Relaxed surfaces of TmNiSn (Pnma)

Miller indices refer to the conventional cell with roughly a = 7.0 Å, b = 4.4 Å, c = 7.6 Å. A slab's termination, or an adsorbate's site, needn't be the most stable one. Unless it was free, the lattice is the bulk crystal's, which may come from another functional.

A (101) slab (8 Ni, 8 Sn and 8 Tm atoms), relaxed in r2SCAN:
24
Lattice="4.4098 0 0 0 10.3116 0 0 0 23.6316" pbc="T T F"
Sn 3.307 2.26 7.734
Tm 3.307 9.448 7.84
Tm 1.102 4.346 7.897
Ni 1.102 7.523 8.242
Sn 3.307 6.42 8.467
Ni 1.102 1.374 8.651
Ni 3.307 4.205 9.837
Sn 1.102 9.425 9.87
Tm 3.307 1.106 10.706
Sn 1.102 3.211 10.714
Ni 3.307 8.38 10.659
Tm 1.102 6.346 10.781
Tm 3.307 3.966 12.851
Sn 3.307 7.101 12.917
Tm 1.102 9.206 12.926
Ni 1.102 1.931 12.972
Sn 3.307 0.886 13.761
Ni 1.102 6.107 13.794
Ni 3.307 8.937 14.98
Sn 1.102 3.891 15.165
Ni 3.307 2.789 15.389
Tm 3.307 5.966 15.735
Tm 1.102 0.863 15.792
Sn 1.102 8.052 15.898

A (210) slab (16 Ni, 16 Sn and 16 Tm atoms), relaxed in r2SCAN:
48
Lattice="7.5771 0 0 0 11.2562 0 0 0 25.4175" pbc="T T F"
Ni 0.889 0.357 8.196
Tm 2.277 3.018 8.177
Sn 0.434 5.541 8.167
Ni 2.899 5.985 8.196
Tm 1.511 8.646 8.177
Sn 3.355 11.169 8.167
Sn 6.873 2.264 8.762
Sn 4.492 7.892 8.762
Tm 5.215 4.892 9.283
Tm 6.15 10.52 9.283
Ni 4.456 1.803 9.552
Ni 6.909 7.431 9.552
Ni 0.665 3.805 10.414
Ni 3.123 9.433 10.414
Tm 1.53 0.784 10.698
Tm 2.259 6.412 10.698
Sn 3.127 3.394 11.086
Sn 0.661 9.022 11.086
Sn 4.42 0.016 11.678
Sn 6.945 5.644 11.678
Tm 6.081 2.609 11.864
Tm 5.285 8.237 11.864
Ni 4.443 5.257 12.23
Ni 6.923 10.885 12.23
Ni 3.134 1.653 13.188
Ni 0.654 7.281 13.188
Tm 1.496 4.302 13.553
Tm 2.292 9.93 13.553
Sn 0.632 1.266 13.74
Sn 3.157 6.894 13.74
Sn 4.45 3.516 14.332
Sn 6.916 9.144 14.332
Tm 5.318 0.498 14.719
Tm 6.047 6.127 14.719
Ni 6.912 3.106 15.004
Ni 4.454 8.734 15.004
Ni 3.121 5.108 15.866
Ni 0.668 10.736 15.866
Tm 2.362 2.018 16.134
Tm 1.427 7.646 16.134
Sn 0.704 4.646 16.655
Sn 3.085 10.274 16.655
Ni 4.678 0.926 17.222
Tm 5.3 3.893 17.24
Ni 6.688 6.554 17.222
Tm 6.066 9.521 17.24
Sn 7.143 1.37 17.25
Sn 4.223 6.998 17.25

A (100) slab (8 Ni, 8 Sn and 8 Tm atoms), relaxed in r2SCAN:
24
Lattice="4.4098 0 0 0 7.5771 0 0 0 29.1026" pbc="T T F"
Tm 1.102 5.553 7.935
Sn 1.102 0.809 8.783
Ni 3.307 6.873 9.068
Sn 3.307 4.364 9.64
Ni 1.102 3.16 9.787
Tm 3.307 1.531 10.848
Tm 1.102 6.045 11.168
Sn 1.102 3.097 12.423
Ni 3.307 4.414 12.452
Ni 1.102 0.62 13.185
Sn 3.307 6.912 13.185
Tm 3.307 2.228 14.446
Tm 1.102 5.349 14.657
Sn 1.102 0.665 15.918
Ni 3.307 6.957 15.918
Ni 1.102 3.163 16.651
Sn 3.307 4.48 16.68
Tm 3.307 1.532 17.934
Tm 1.102 6.046 18.255
Ni 3.307 4.417 19.316
Sn 1.102 3.213 19.462
Ni 1.102 0.704 20.034
Sn 3.307 6.768 20.32
Tm 3.307 2.024 21.168

A (201) slab (16 Ni, 16 Sn and 16 Tm atoms), relaxed in r2SCAN:
48
Lattice="4.4098 0 0 0 16.6903 0 0 0 27.9256" pbc="T T F"
Sn 3.307 14.019 8.003
Ni 1.102 15.181 8.356
Tm 3.307 0.44 8.467
Tm 3.307 8.34 8.62
Sn 1.102 10.32 8.717
Ni 3.307 11.58 8.886
Sn 3.307 3.467 9.25
Ni 1.102 2.273 9.787
Tm 1.102 5.451 9.98
Tm 1.102 13.148 10.092
Ni 1.102 8.255 10.52
Ni 3.307 15.23 10.546
Sn 1.102 16.484 10.475
Tm 3.307 10.403 11.197
Sn 3.307 7.206 11.449
Tm 3.307 1.397 11.8
Ni 3.307 4.641 11.843
Sn 1.102 3.419 12.286
Sn 3.307 13.339 12.352
Ni 1.102 12.11 12.959
Sn 1.102 9.505 13.161
Tm 1.102 15.249 13.282
Tm 1.102 6.346 13.387
Ni 3.307 8.368 13.927
Ni 1.102 1.443 13.998
Tm 3.307 3.464 14.538
Tm 3.307 11.252 14.644
Sn 3.307 0.305 14.765
Ni 3.307 14.391 14.967
Sn 3.307 6.392 15.64
Sn 1.102 13.162 15.574
Ni 1.102 5.169 16.082
Tm 1.102 8.413 16.126
Sn 1.102 2.604 16.477
Tm 1.102 16.098 16.728
Ni 3.307 1.555 17.405
Ni 1.102 11.271 17.38
Sn 3.307 10.017 17.451
Tm 3.307 13.353 17.834
Tm 3.307 4.36 17.946
Ni 3.307 7.537 18.139
Sn 1.102 6.344 18.675
Ni 1.102 14.921 19.039
Sn 3.307 16.181 19.209
Tm 1.102 1.471 19.305
Tm 1.102 9.37 19.459
Ni 3.307 11.32 19.569
Sn 1.102 12.482 19.923
